Relaxed structures from a DFT study of the aqueous equilibrium [Ni(H2O)6]²⁺ + NO2⁻ ⇌ [Ni(NO2)(H2O)4]⁺ + 2 H2O; ligand, in any protonation state: nitrite

They can include metastable forms and fragments. Learned potentials proposed many of the starting structures.

A dissolved species (10 H, 1 N, 1 Ni and 7 O atoms, charge +1, triplet), relaxed in B3LYP-D4 in a continuum of water:
19
pbc="F F F"
Ni 0.021 0.022 0.161
O -0.715 -0.646 -2.579
N 0.07 0.056 -1.925
O 0.883 0.775 -2.523
O -1.427 1.536 0.253
O -1.467 -1.435 0.008
O 1.513 1.486 0.125
O 0.008 0.015 2.256
O 1.462 -1.497 0.27
H -1.055 2.423 0.118
H -2.136 1.453 -0.406
H -2.313 -1.198 0.423
H -1.645 -1.481 -0.954
H 2.334 1.248 0.585
H 1.748 1.559 -0.822
H -0.844 0.269 2.647
H 0.223 -0.849 2.645
H 1.11 -2.37 0.031
H 2.229 -1.364 -0.311

A dissolved species (8 H, 1 N, 1 Ni and 6 O atoms, charge +1, triplet), relaxed in B3LYP-D4 in a continuum of water:
16
pbc="F F F"
Ni -0.045 -0.17 0.108
O -0.488 -2.151 0.774
N -1.713 -1.925 0.938
O -2.025 -0.743 0.652
O -0.239 1.823 -0.404
O -0.348 -0.732 -1.873
O 0.404 0.416 2.053
O 1.987 -0.239 -0.257
H -1.006 -0.18 -2.328
H 2.241 -0.062 -1.178
H 0.003 1.267 2.299
H 0.372 2.111 -1.103
H -0.658 -1.646 -1.988
H 2.515 0.372 0.283
H -1.125 2.067 -0.721
H 0.126 -0.209 2.743

A dissolved species (10 H, 1 N, 1 Ni and 7 O atoms, charge +1, triplet), relaxed in B3LYP-D4 in a continuum of water:
19
pbc="F F F"
Ni 0.174 -0.052 0.016
O -2.588 -0.33 -0.873
N -1.592 0.397 -1
O -1.659 1.395 -1.732
O -0.803 -1.739 0.77
O -0.392 1.077 1.69
O 1.024 1.616 -0.913
O 0.89 -1.238 -1.557
O 1.965 -0.458 1.024
H -1.718 -1.639 0.436
H -0.877 -1.773 1.738
H -1.296 0.894 1.995
H -0.364 2.036 1.536
H 1.363 2.295 -0.306
H 0.273 2.03 -1.384
H 0.293 -1.962 -1.809
H 1.052 -0.742 -2.377
H 1.873 -0.512 1.989
H 2.38 -1.294 0.756

A dissolved species (10 H, 1 N, 1 Ni and 7 O atoms, charge +1, triplet), relaxed in B3LYP-D4 in a continuum of water:
19
pbc="F F F"
Ni 0.018 0.09 -0.028
O -0.236 -2.586 1.104
N 0.427 -1.932 0.286
O 1.336 -2.493 -0.343
O 1.421 0.608 1.445
O -0.348 2.125 -0.367
O -1.429 -0.065 1.47
O -1.412 -0.335 -1.502
O 1.495 0.073 -1.503
H 1.009 0.936 2.261
H 2.047 1.301 1.177
H -1.138 2.28 -0.911
H -0.487 2.647 0.44
H -2.334 0.149 1.188
H -1.436 -1.019 1.688
H -1.02 -0.608 -2.348
H -2.028 -1.048 -1.265
H 1.891 -0.819 -1.432
H 2.224 0.698 -1.359

A dissolved species with 12 outer waters (34 H, 1 N, 1 Ni and 19 O atoms, charge +1, triplet), relaxed in B3LYP-D4 in a continuum of water:
55
pbc="F F F"
Ni -0.253 -0.863 0.481
O -2.891 -1.928 -0.125
N -2.024 -1.239 -0.675
O -2.289 -0.773 -1.801
O -0.918 -2.507 1.641
O -1.337 0.473 1.719
O 0.52 0.747 -0.58
O 0.974 -2.114 -0.646
O 1.273 -0.511 1.906
H -1.856 -2.565 1.361
H -0.928 -2.217 2.587
H -2.203 0.809 1.368
H -0.775 1.282 1.754
H 0.327 1.573 -0.06
H 0.197 0.879 -1.505
H 0.698 -3.061 -0.586
H 1.099 -1.88 -1.613
H 1.014 -0.83 2.787
H 2.115 -0.968 1.672
O -2.101 4.102 0.493
H -2.66 3.29 0.54
H -2.171 4.402 -0.425
O -0.801 -1.108 3.947
H -1.181 -0.385 3.401
H -1.367 -1.184 4.73
O 3.359 -1.686 0.651
H 3.897 -2.449 0.909
H 2.624 -2.031 0.09
O 0.058 -4.583 0.043
H 0.741 -5.175 0.393
H -0.272 -4.082 0.818
O -4.596 0.838 -1.589
H -3.937 0.15 -1.815
H -5.434 0.359 -1.493
O 1.433 -1.404 -3.171
H 0.811 -0.659 -3.314
H 2.324 -0.978 -3.134
O -0.412 0.683 -3.095
H -1.193 0.203 -2.729
H -0.753 1.408 -3.639
O 3.265 0.912 -0.445
H 3.521 0.097 0.033
H 2.286 0.82 -0.542
O 3.892 -0.158 -2.924
H 3.735 0.322 -2.075
H 4.034 0.536 -3.586
O 0.145 2.697 1.197
H 1.062 3.056 1.25
H -0.491 3.399 0.929
O 2.861 3.12 1.244
H 3.259 3.903 0.835
H 3.107 2.369 0.655
O -3.547 1.717 0.774
H -4.267 1.799 1.418
H -3.975 1.396 -0.062

A dissolved species with 12 outer waters (32 H, 1 N, 1 Ni and 18 O atoms, charge +1, triplet), relaxed in B3LYP-D4 in a continuum of water:
52
pbc="F F F"
Ni 0.514 -0.011 0.343
O -0.005 -1.848 1.405
N -1.241 -1.634 1.367
O -1.517 -0.541 0.815
O 0.33 1.827 -0.539
O 0.37 -1.049 -1.447
O 0.719 0.961 2.166
O 2.59 -0.049 0.175
H -0.369 -0.711 -2.029
H 2.858 -0.052 -0.772
H -0.121 1.422 2.441
H 0.458 1.864 -1.518
H 0.275 -2.04 -1.399
H 2.957 0.779 0.581
H -0.543 2.258 -0.355
H 0.976 0.332 2.894
O -1.587 2.223 2.708
H -1.845 2.527 1.805
H -1.492 3.032 3.233
O 3.211 -2.008 2.06
H 3.089 -1.367 1.324
H 4.163 -2.013 2.238
O -2.108 2.834 0.079
H -2.673 2.144 -0.356
H -2.418 3.693 -0.245
O -5.964 0.226 -1.327
H -6.184 -0.061 -2.228
H -6.501 1.022 -1.188
O 3.145 2.156 1.633
H 2.23 1.969 1.943
H 3.086 2.997 1.156
O 0.231 -3.731 -1.466
H -0.656 -4.048 -1.696
H 0.41 -4.102 -0.567
O -3.272 0.671 -1.014
H -4.24 0.508 -1.113
H -2.948 0.058 -0.326
O 0.808 -4.499 1.117
H 0.192 -5.135 1.512
H 0.514 -3.622 1.444
O 2.636 -0.121 -2.592
H 1.832 -0.64 -2.344
H 3.165 -0.694 -3.167
O 0.766 1.824 -3.233
H 1.554 1.234 -3.216
H 1.052 2.649 -3.653
O -1.467 0.07 -3.023
H -0.89 0.839 -3.202
H -2.148 0.376 -2.379
O 1.624 -0.823 3.961
H 2.256 -1.282 3.353
H 2.178 -0.412 4.641
